Relaxed crystal structures

YAgO2 (P2/c), relaxed in HSE06:
{"group": "P2/n", "cell": {"a": 3.539, "b": 8.229, "c": 4.367, "beta": 91.11}, "sites": [["Y", "2f", 0.25, 0.1261, 0.75], ["Ag", "2c", 0.5, 0.5, 0.5], ["O", "2e", 0.25, 0.0491, 0.25], ["O", "2e", 0.75, 0.3062, 0.75]]}

YAuO2 (P2/c), relaxed in r2SCAN:
{"group": "P2/n", "cell": {"a": 3.648, "b": 8.069, "c": 4.33, "beta": 91.21}, "sites": [["Y", "2f", 0.25, 0.1293, 0.75], ["Au", "2c", 0.5, 0.5, 0.5], ["O", "2e", 0.25, 0.0454, 0.25], ["O", "2e", 0.75, 0.309, 0.75]]}

CuScO2 (P2/c), relaxed in HSE06:
{"group": "P2/n", "cell": {"a": 3.236, "b": 7.455, "c": 4.07, "beta": 91.78}, "sites": [["Sc", "2f", 0.25, 0.1271, 0.75], ["Cu", "2c", 0.5, 0.5, 0.5], ["O", "2e", 0.25, 0.0575, 0.25], ["O", "2e", 0.75, 0.3158, 0.75]]}

AgScO2 (P2/c), relaxed in r2SCAN:
{"group": "P2/n", "cell": {"a": 3.269, "b": 7.894, "c": 4.231, "beta": 90.65}, "sites": [["Sc", "2f", 0.25, 0.1144, 0.75], ["Ag", "2c", 0.5, 0.5, 0.5], ["O", "2e", 0.25, 0.0579, 0.25], ["O", "2e", 0.75, 0.288, 0.75]]}

LaAgO2 (P2/c), relaxed in HSE06:
{"group": "P2/n", "cell": {"a": 3.819, "b": 8.598, "c": 4.464, "beta": 91.64}, "sites": [["La", "2f", 0.25, 0.1382, 0.75], ["Ag", "2c", 0.5, 0.5, 0.5], ["O", "2e", 0.25, 0.0382, 0.25], ["O", "2e", 0.75, 0.323, 0.75]]}
